Relaxed structures: P-3m1 Ni2In3(0001) on Pm-3m LaZn(100)

5 cells of Ni2In3(0001) on 6 of LaZn(100), with [1-100] along [010]; the film is strained by +2.4% and −1.4% in the plane and +0.0% along its normal. The learned potential PET-MAD placed the film on the substrate, for up to three pairs of terminations. DFT then relaxed up to 6 Å on each side of the interface, with the rest of the substrate held and the rest of the film rigid, and the same atoms of each slab alone.

The interface (45 In, 24 La, 30 Ni and 24 Zn atoms), relaxed in r2SCAN+rVV10:
123
Lattice="-7.4728 0 0 -3.7364 -11.2092 0 0 0 43.2" pbc="T T F"
La -7.474 -7.483 7.516
La -3.738 -7.483 7.516
La -7.474 -3.747 7.516
La -3.738 -3.747 7.516
La -7.474 -0.01 7.516
La -3.738 -0.01 7.516
Zn -9.338 -9.346 9.142
Zn -5.602 -9.346 9.142
Zn -9.338 -5.61 9.142
Zn -5.602 -5.61 9.142
Zn -5.602 -1.873 9.142
Zn -1.865 -1.873 9.142
La -7.474 -7.474 11.095
La -3.738 -7.474 11.095
La -7.474 -3.738 11.095
La -3.738 -3.738 11.095
La -3.738 -0.001 11.095
La -0.001 -0.001 11.095
Zn -9.341 -9.341 12.888
Zn -5.605 -9.341 12.888
Zn -5.605 -5.605 12.888
Zn -1.868 -5.605 12.888
Zn -5.605 -1.868 12.888
Zn -1.868 -1.868 12.888
La -7.473 -7.473 14.756
La -3.736 -7.473 14.756
La -7.473 -3.736 14.756
La -3.736 -3.736 14.756
La -3.736 0 14.756
La 0 0 14.756
Zn -9.381 -9.281 16.494
Zn -5.545 -9.258 16.534
Zn -5.544 -1.931 16.541
Zn -1.905 -1.928 16.487
Zn -5.157 -5.607 16.914
Zn -2.292 -5.602 16.885
La -3.705 -11.044 18.211
La -7.482 -7.514 18.175
La -7.499 -3.673 18.18
La -3.684 -0.144 18.205
La -3.703 -7.655 19.073
La -3.714 -3.545 19.07
Zn -6.032 -9.45 20.245
Zn -8.906 -5.591 20.209
Zn -6.059 -5.598 20.162
Zn -6.029 -1.738 20.232
Zn -8.888 -9.735 20.28
Zn -1.413 -1.459 20.288
In -3.792 -10.204 21.53
In -3.794 -0.983 21.525
In -7.646 -7.673 21.556
In -3.825 -5.594 21.645
In -7.643 -3.517 21.56
Ni -5.146 -7.868 22.574
Ni -5.144 -3.336 22.564
Ni -8.828 -10.097 22.767
Ni -8.866 -5.604 22.805
Ni -1.36 -1.108 22.772
In -6.318 -10.054 23.444
In -2.632 -7.873 23.39
In -2.631 -3.321 23.392
In -6.317 -1.139 23.438
In -6.311 -5.596 23.499
Ni -3.821 -10.113 24.184
Ni -7.572 -7.821 24.176
Ni -3.807 -5.592 24.228
Ni -7.571 -3.361 24.177
Ni -3.814 -1.073 24.184
In -8.803 -10.086 25.326
In -5.065 -7.856 25.268
In -8.803 -5.603 25.341
In -5.066 -3.351 25.267
In -1.327 -1.122 25.329
In -3.865 -10.083 26.841
In -7.601 -7.841 26.841
In -3.865 -5.599 26.841
In -7.601 -3.358 26.841
In -3.865 -1.116 26.841
Ni -8.842 -10.084 27.963
Ni -5.106 -7.842 27.963
Ni -8.842 -5.6 27.963
Ni -5.106 -3.358 27.963
Ni -1.37 -1.117 27.963
In -6.335 -10.084 28.704
In -10.072 -7.842 28.704
In -6.335 -5.601 28.704
In -2.599 -3.359 28.704
In -6.335 -1.117 28.704
Ni -3.826 -10.083 29.447
Ni -7.562 -7.841 29.447
Ni -3.826 -5.599 29.447
Ni -7.562 -3.357 29.447
Ni -3.826 -1.116 29.447
In -8.807 -10.084 30.57
In -5.07 -7.842 30.57
In -8.807 -5.6 30.57
In -5.07 -3.358 30.57
In -1.334 -1.117 30.57
In -3.874 -10.084 32.111
In -7.61 -7.842 32.111
In -3.874 -5.6 32.111
In -7.61 -3.358 32.111
In -3.874 -1.116 32.111
Ni -8.848 -10.086 33.154
Ni -5.112 -7.844 33.154
Ni -8.848 -5.602 33.154
Ni -5.112 -3.361 33.154
Ni -1.375 -1.119 33.154
In -6.338 -10.086 34.011
In -10.075 -7.844 34.011
In -6.338 -5.602 34.011
In -2.602 -3.36 34.011
In -6.338 -1.118 34.011
Ni -3.818 -10.084 34.714
Ni -7.554 -7.842 34.714
Ni -3.818 -5.6 34.714
Ni -7.554 -3.358 34.714
Ni -3.818 -1.116 34.714
In -8.821 -10.083 35.8
In -5.085 -7.841 35.8
In -8.821 -5.6 35.8
In -5.085 -3.358 35.8
In -1.348 -1.116 35.8

The strained slab of P-3m1 Ni2In3(0001) alone (45 In and 30 Ni atoms), relaxed in r2SCAN+rVV10:
75
Lattice="-7.4728 0 0 -3.7364 -11.2092 0 0 0 28" pbc="T T F"
In -3.823 -10.075 6.879
In -7.558 -7.833 6.879
In -3.823 -5.591 6.879
In -7.558 -3.35 6.879
In -3.822 -1.106 6.879
Ni -8.822 -10.075 7.95
Ni -5.085 -7.833 7.95
Ni -8.821 -5.591 7.95
Ni -5.085 -3.35 7.95
Ni -1.349 -1.107 7.95
In -6.309 -10.072 8.668
In -10.045 -7.83 8.665
In -6.309 -5.589 8.668
In -2.572 -3.347 8.665
In -6.309 -1.105 8.665
Ni -3.803 -10.071 9.532
Ni -7.54 -7.829 9.532
Ni -3.804 -5.587 9.533
Ni -7.54 -3.346 9.532
Ni -3.804 -1.104 9.532
In -8.779 -10.076 10.57
In -5.042 -7.835 10.57
In -8.779 -5.593 10.57
In -5.042 -3.351 10.57
In -1.305 -1.109 10.57
In -3.847 -10.069 12.137
In -7.583 -7.828 12.137
In -3.847 -5.586 12.137
In -7.583 -3.344 12.137
In -3.847 -1.102 12.137
Ni -8.825 -10.07 13.26
Ni -5.088 -7.828 13.26
Ni -8.825 -5.587 13.26
Ni -5.088 -3.345 13.26
Ni -1.352 -1.103 13.26
In -6.317 -10.07 14.001
In -10.054 -7.829 14.001
In -6.317 -5.587 14.001
In -2.581 -3.345 14.001
In -6.317 -1.103 14.001
Ni -3.808 -10.069 14.744
Ni -7.545 -7.828 14.744
Ni -3.808 -5.586 14.744
Ni -7.545 -3.344 14.744
Ni -3.808 -1.102 14.744
In -8.789 -10.07 15.866
In -5.053 -7.828 15.866
In -8.789 -5.587 15.866
In -5.052 -3.345 15.866
In -1.316 -1.103 15.866
In -3.856 -10.07 17.407
In -7.592 -7.828 17.407
In -3.856 -5.586 17.407
In -7.592 -3.345 17.407
In -3.856 -1.103 17.407
Ni -8.83 -10.072 18.45
Ni -5.094 -7.83 18.45
Ni -8.83 -5.589 18.45
Ni -5.094 -3.347 18.45
Ni -1.358 -1.105 18.45
In -6.321 -10.072 19.308
In -10.057 -7.83 19.308
In -6.321 -5.588 19.308
In -2.584 -3.347 19.308
In -6.321 -1.105 19.308
Ni -3.8 -10.07 20.01
Ni -7.536 -7.828 20.01
Ni -3.8 -5.586 20.01
Ni -7.536 -3.344 20.01
Ni -3.8 -1.103 20.01
In -8.803 -10.07 21.096
In -5.067 -7.828 21.096
In -8.803 -5.586 21.096
In -5.067 -3.344 21.096
In -1.331 -1.102 21.096

The interface (45 In, 24 La, 30 Ni and 24 Zn atoms), relaxed in r2SCAN+rVV10:
123
Lattice="-7.4728 0 0 -3.7364 -11.2092 0 0 0 43.2" pbc="T T F"
Zn -9.334 -9.348 7.083
Zn -5.598 -9.348 7.083
Zn -9.334 -5.611 7.083
Zn -5.598 -5.611 7.083
Zn -5.598 -1.875 7.083
Zn -1.862 -1.875 7.083
La -7.469 -7.48 8.748
La -3.733 -7.48 8.748
La -7.469 -3.744 8.748
La -3.733 -3.744 8.748
La -7.469 -0.007 8.748
La -3.733 -0.007 8.748
Zn -9.334 -9.34 10.607
Zn -5.597 -9.34 10.607
Zn -9.334 -5.604 10.607
Zn -5.597 -5.604 10.607
Zn -5.597 -1.868 10.607
Zn -1.861 -1.868 10.607
La -7.473 -7.473 12.474
La -3.736 -7.473 12.474
La -7.473 -3.736 12.474
La -3.736 -3.736 12.474
La -3.736 0 12.474
La 0 0 12.474
Zn -9.341 -9.341 14.342
Zn -5.605 -9.341 14.342
Zn -5.605 -5.605 14.342
Zn -1.868 -5.605 14.342
Zn -5.605 -1.868 14.342
Zn -1.868 -1.868 14.342
La -7.46 -7.561 16.049
La -7.501 -3.665 16.046
La -3.717 -11.04 16.263
La -3.72 -7.457 16.317
La -3.77 -3.725 16.334
La -3.706 -0.168 16.275
Zn -5.901 -9.355 18.022
Zn -8.778 -5.635 17.992
Zn -5.997 -5.601 18.016
Zn -5.939 -1.857 18.003
Zn -9.082 -9.432 18.069
Zn -1.57 -1.778 18.095
La -3.605 -7.218 19.465
La -3.507 -3.978 19.482
La -3.974 -0.742 20.134
La -3.96 -10.501 20.168
La -7.545 -7.734 20.197
La -7.49 -3.553 20.181
In -9.162 -5.635 22.055
In -1.522 -1.342 22.125
In -8.98 -9.963 22.151
In -5.135 -7.938 22.168
In -5.118 -3.343 22.167
Ni -6.47 -10.166 23.141
Ni -6.551 -5.648 23.116
Ni -6.482 -1.132 23.137
Ni -2.733 -7.862 23.233
Ni -2.73 -3.431 23.246
In -3.968 -10.144 23.94
In -7.68 -7.868 23.925
In -4.015 -5.642 23.939
In -7.675 -3.414 23.916
In -3.971 -1.135 23.943
Ni -8.919 -10.112 24.75
Ni -8.94 -5.634 24.706
Ni -1.447 -1.161 24.734
Ni -5.182 -7.881 24.753
Ni -5.178 -3.392 24.754
In -6.428 -10.128 25.799
In -2.687 -7.888 25.823
In -6.448 -5.646 25.798
In -2.683 -3.407 25.827
In -6.431 -1.168 25.797
In -8.974 -10.129 27.362
In -5.237 -7.887 27.362
In -8.974 -5.646 27.362
In -5.237 -3.404 27.362
In -1.501 -1.162 27.362
Ni -6.479 -10.13 28.485
Ni -2.742 -7.888 28.485
Ni -6.479 -5.646 28.485
Ni -2.742 -3.405 28.485
Ni -6.479 -1.163 28.485
In -3.971 -10.13 29.226
In -7.708 -7.888 29.226
In -3.971 -5.647 29.226
In -7.708 -3.405 29.226
In -3.971 -1.163 29.226
Ni -8.935 -10.129 29.969
Ni -5.199 -7.887 29.969
Ni -8.935 -5.646 29.969
Ni -5.199 -3.404 29.969
Ni -1.462 -1.162 29.969
In -6.443 -10.13 31.091
In -2.707 -7.888 31.091
In -6.443 -5.646 31.091
In -2.707 -3.405 31.091
In -6.443 -1.163 31.091
In -8.983 -10.13 32.632
In -5.246 -7.888 32.632
In -8.983 -5.646 32.632
In -5.246 -3.404 32.632
In -1.51 -1.163 32.632
Ni -6.484 -10.132 33.675
Ni -2.748 -7.89 33.675
Ni -6.484 -5.648 33.675
Ni -2.748 -3.407 33.675
Ni -6.484 -1.165 33.675
In -3.975 -10.132 34.533
In -7.711 -7.89 34.533
In -3.974 -5.648 34.533
In -7.711 -3.406 34.533
In -3.974 -1.165 34.533
Ni -8.927 -10.13 35.235
Ni -5.19 -7.888 35.235
Ni -8.927 -5.646 35.235
Ni -5.19 -3.404 35.235
Ni -1.454 -1.162 35.235
In -6.457 -10.13 36.321
In -2.721 -7.888 36.321
In -6.457 -5.646 36.321
In -2.721 -3.404 36.321
In -6.457 -1.162 36.321
